Relaxed structures: RbAsS2

Biaxial strain was applied to RbAsS2 in the (010) plane. Positive strain is tensile. Indices refer to the conventional cell of the ordered crystal (Cc). The atoms and the rest of the lattice relaxed, so that the only stress is the imposed one.

RbAsS2 (Cc), relaxed in PBEsol (our DFT code):
{"group": "Cc", "cell": {"a": 12.96, "b": 6.555, "c": 6.212, "beta": 107.91}, "sites": [["As", "4a", 0.2157, 0.3085, 0.2164], ["Rb", "4a", 0.4858, 0.2728, 0.0466], ["S", "4a", 0.0417, 0.2809, 0.0855], ["S", "4a", 0.26, 0.37, 0.6053]]}

RbAsS2 (Cc), relaxed in SCAN+rVV10 (VASP):
{"group": "Cc", "cell": {"a": 12.852, "b": 6.451, "c": 6.194, "beta": 106.59}, "sites": [["As", "4a", 0.2182, 0.3038, 0.2141], ["Rb", "4a", 0.4793, 0.2675, 0.0481], ["S", "4a", 0.0453, 0.2724, 0.0895], ["S", "4a", 0.2604, 0.3665, 0.6022]]}

RbAsS2 (Cc), relaxed in LDA (CP2K):
{"group": "Cc", "cell": {"a": 12.413, "b": 6.367, "c": 6.124, "beta": 106.69}, "sites": [["As", "4a", 0.2189, 0.3033, 0.2115], ["Rb", "4a", 0.4829, 0.2674, 0.0507], ["S", "4a", 0.039, 0.2728, 0.0866], ["S", "4a", 0.2624, 0.3616, 0.6051]]}

RbAsS2 (Cc), -1% biaxial strain in the (010) plane, relaxed in r2SCAN (our DFT code):
{"group": "Cc", "cell": {"a": 12.993, "b": 6.635, "c": 6.18, "beta": 107.31}, "sites": [["As", "4a", 0.217, 0.3098, 0.2151], ["Rb", "4a", 0.4821, 0.272, 0.0463], ["S", "4a", 0.0451, 0.2797, 0.0873], ["S", "4a", 0.259, 0.3699, 0.605]]}

RbAsS2 (Cc), -1% biaxial strain in the (010) plane, relaxed in PBEsol (our DFT code):
{"group": "Cc", "cell": {"a": 12.831, "b": 6.592, "c": 6.15, "beta": 107.91}, "sites": [["As", "4a", 0.2164, 0.3096, 0.215], ["Rb", "4a", 0.4858, 0.2735, 0.0467], ["S", "4a", 0.0408, 0.2819, 0.0842], ["S", "4a", 0.2603, 0.3686, 0.6079]]}

RbAsS2 (Cc), -1% biaxial strain in the (010) plane, relaxed in SCAN+rVV10 (VASP):
{"group": "Cc", "cell": {"a": 12.723, "b": 6.483, "c": 6.132, "beta": 106.56}, "sites": [["As", "4a", 0.2189, 0.3051, 0.2127], ["Rb", "4a", 0.4795, 0.2679, 0.0482], ["S", "4a", 0.0444, 0.2729, 0.0884], ["S", "4a", 0.2604, 0.3646, 0.6045]]}

RbAsS2 (Cc), -1% biaxial strain in the (010) plane, relaxed in LDA (CP2K):
{"group": "Cc", "cell": {"a": 12.289, "b": 6.4, "c": 6.063, "beta": 106.68}, "sites": [["As", "4a", 0.2196, 0.3043, 0.2102], ["Rb", "4a", 0.4832, 0.2678, 0.0508], ["S", "4a", 0.0381, 0.2734, 0.0853], ["S", "4a", 0.2624, 0.3603, 0.6076]]}

RbAsS2 (Cc), +1% biaxial strain in the (010) plane, relaxed in r2SCAN (our DFT code):
{"group": "Cc", "cell": {"a": 13.255, "b": 6.567, "c": 6.305, "beta": 107.31}, "sites": [["As", "4a", 0.2154, 0.3082, 0.217], ["Rb", "4a", 0.4823, 0.2722, 0.0467], ["S", "4a", 0.0467, 0.2794, 0.0903], ["S", "4a", 0.2587, 0.3726, 0.5997]]}

RbAsS2 (Cc), +1% biaxial strain in the (010) plane, relaxed in PBEsol (our DFT code):
{"group": "Cc", "cell": {"a": 13.09, "b": 6.522, "c": 6.274, "beta": 107.91}, "sites": [["As", "4a", 0.2149, 0.3076, 0.2176], ["Rb", "4a", 0.4859, 0.2726, 0.0467], ["S", "4a", 0.0426, 0.2804, 0.087], ["S", "4a", 0.2598, 0.3716, 0.6026]]}

RbAsS2 (Cc), +1% biaxial strain in the (010) plane, relaxed in SCAN+rVV10 (VASP):
{"group": "Cc", "cell": {"a": 12.98, "b": 6.421, "c": 6.256, "beta": 106.56}, "sites": [["As", "4a", 0.2177, 0.3038, 0.215], ["Rb", "4a", 0.4789, 0.2682, 0.048], ["S", "4a", 0.0464, 0.2733, 0.0908], ["S", "4a", 0.2602, 0.3669, 0.6001]]}

RbAsS2 (Cc), +1% biaxial strain in the (010) plane, relaxed in LDA (CP2K):
{"group": "Cc", "cell": {"a": 12.538, "b": 6.337, "c": 6.186, "beta": 106.68}, "sites": [["As", "4a", 0.2182, 0.3024, 0.2126], ["Rb", "4a", 0.4826, 0.2674, 0.0507], ["S", "4a", 0.04, 0.2726, 0.0882], ["S", "4a", 0.2624, 0.3631, 0.6023]]}

RbAsS2 (Cc), +2% biaxial strain in the (010) plane, relaxed in r2SCAN (our DFT code):
{"group": "Cc", "cell": {"a": 13.386, "b": 6.537, "c": 6.368, "beta": 107.31}, "sites": [["As", "4a", 0.2147, 0.3075, 0.218], ["Rb", "4a", 0.4825, 0.2724, 0.047], ["S", "4a", 0.0474, 0.2795, 0.0919], ["S", "4a", 0.2586, 0.3744, 0.5969]]}

RbAsS2 (Cc), +2% biaxial strain in the (010) plane, relaxed in PBEsol (our DFT code):
{"group": "Cc", "cell": {"a": 13.219, "b": 6.494, "c": 6.336, "beta": 107.91}, "sites": [["As", "4a", 0.2141, 0.3069, 0.2187], ["Rb", "4a", 0.4862, 0.2727, 0.0468], ["S", "4a", 0.0434, 0.2803, 0.0885], ["S", "4a", 0.2595, 0.3734, 0.5998]]}

RbAsS2 (Cc), +2% biaxial strain in the (010) plane, relaxed in SCAN+rVV10 (VASP):
{"group": "Cc", "cell": {"a": 13.108, "b": 6.392, "c": 6.318, "beta": 106.56}, "sites": [["As", "4a", 0.2171, 0.3033, 0.2163], ["Rb", "4a", 0.4791, 0.268, 0.0476], ["S", "4a", 0.0474, 0.2727, 0.0917], ["S", "4a", 0.2596, 0.3678, 0.5982]]}

RbAsS2 (Cc), +2% biaxial strain in the (010) plane, relaxed in LDA (CP2K):
{"group": "Cc", "cell": {"a": 12.662, "b": 6.31, "c": 6.247, "beta": 106.68}, "sites": [["As", "4a", 0.2175, 0.3017, 0.2137], ["Rb", "4a", 0.4826, 0.2678, 0.0508], ["S", "4a", 0.0408, 0.2729, 0.0898], ["S", "4a", 0.2624, 0.3647, 0.5995]]}

RbAsS2 (Cc), +2% biaxial strain in the (010) plane, other dimensions held, relaxed in r2SCAN (our DFT code):
{"group": "Cc", "cell": {"a": 13.386, "b": 6.599, "c": 6.368, "beta": 107.31}, "sites": [["As", "4a", 0.2144, 0.3094, 0.2178], ["Rb", "4a", 0.4835, 0.2733, 0.0474], ["S", "4a", 0.0471, 0.2812, 0.0916], ["S", "4a", 0.2583, 0.3755, 0.597]]}

RbAsS2 (Cc), +2% biaxial strain in the (010) plane, other dimensions held, relaxed in PBEsol (our DFT code):
{"group": "Cc", "cell": {"a": 13.219, "b": 6.554, "c": 6.336, "beta": 107.91}, "sites": [["As", "4a", 0.2139, 0.3088, 0.2186], ["Rb", "4a", 0.4871, 0.2733, 0.0471], ["S", "4a", 0.0431, 0.2819, 0.0881], ["S", "4a", 0.2592, 0.3746, 0.5999]]}

RbAsS2 (Cc), +2% biaxial strain in the (010) plane, other dimensions held, relaxed in SCAN+rVV10 (VASP):
{"group": "Cc", "cell": {"a": 13.108, "b": 6.45, "c": 6.318, "beta": 106.56}, "sites": [["As", "4a", 0.2169, 0.3051, 0.2163], ["Rb", "4a", 0.4798, 0.2688, 0.0479], ["S", "4a", 0.0471, 0.2743, 0.0913], ["S", "4a", 0.2594, 0.3692, 0.5984]]}

RbAsS2 (Cc), +2% biaxial strain in the (010) plane, other dimensions held, relaxed in LDA (CP2K):
{"group": "Cc", "cell": {"a": 12.662, "b": 6.367, "c": 6.247, "beta": 106.68}, "sites": [["As", "4a", 0.2171, 0.3035, 0.2135], ["Rb", "4a", 0.4835, 0.2689, 0.0513], ["S", "4a", 0.0404, 0.2747, 0.0895], ["S", "4a", 0.2622, 0.366, 0.5995]]}
